Relaxed structures: InP/CdS on AlP0.5Sb0.5(110)

Each layer is strained to the substrate's lattice, and an alloy is one quasirandom cell.

Bulk CdS, strained in its (110) plane (CdS), relaxed in r2SCAN+rVV10:
{"group": "Imm2", "cell": {"a": 4.111, "b": 4.184, "c": 5.814}, "sites": [["Cd", "2a", 0, 0, 0.002], ["S", "2b", 0, 0.5, 0.248]]}

A superlattice of the two layers (8 Cd, 8 In, 8 P and 8 S atoms), relaxed in r2SCAN:
32
Lattice="4.1111 0 0 0 5.814 0 0 0 33.5277" pbc="T T T"
P 2.055 4.407 1.036
In 0 0.028 1.12
P 0 1.55 3.146
In 2.055 3.026 3.153
In 0 0.11 5.244
P 2.056 4.449 5.256
P 0 1.542 7.342
In 2.056 3.016 7.352
In 0 0.109 9.439
P 2.056 4.449 9.449
P 0 1.542 11.535
In 2.056 3.017 11.547
In 0 0.119 13.638
P 2.056 4.457 13.646
In 2.056 2.935 15.671
P 0 1.5 15.755
S 2.056 4.276 17.83
Cd 0 5.812 17.772
S 0 1.335 19.938
Cd 2.056 2.81 19.921
S 2.056 4.249 22.008
Cd 0 5.728 22.03
S 0 1.347 24.119
Cd 2.056 2.826 24.106
S 2.056 4.254 26.2
Cd 0 5.733 26.212
S 0 1.342 28.311
Cd 2.055 2.821 28.288
S 2.055 4.242 30.381
Cd 0 5.717 30.397
S 0 1.369 32.488
Cd 2.055 2.906 32.546
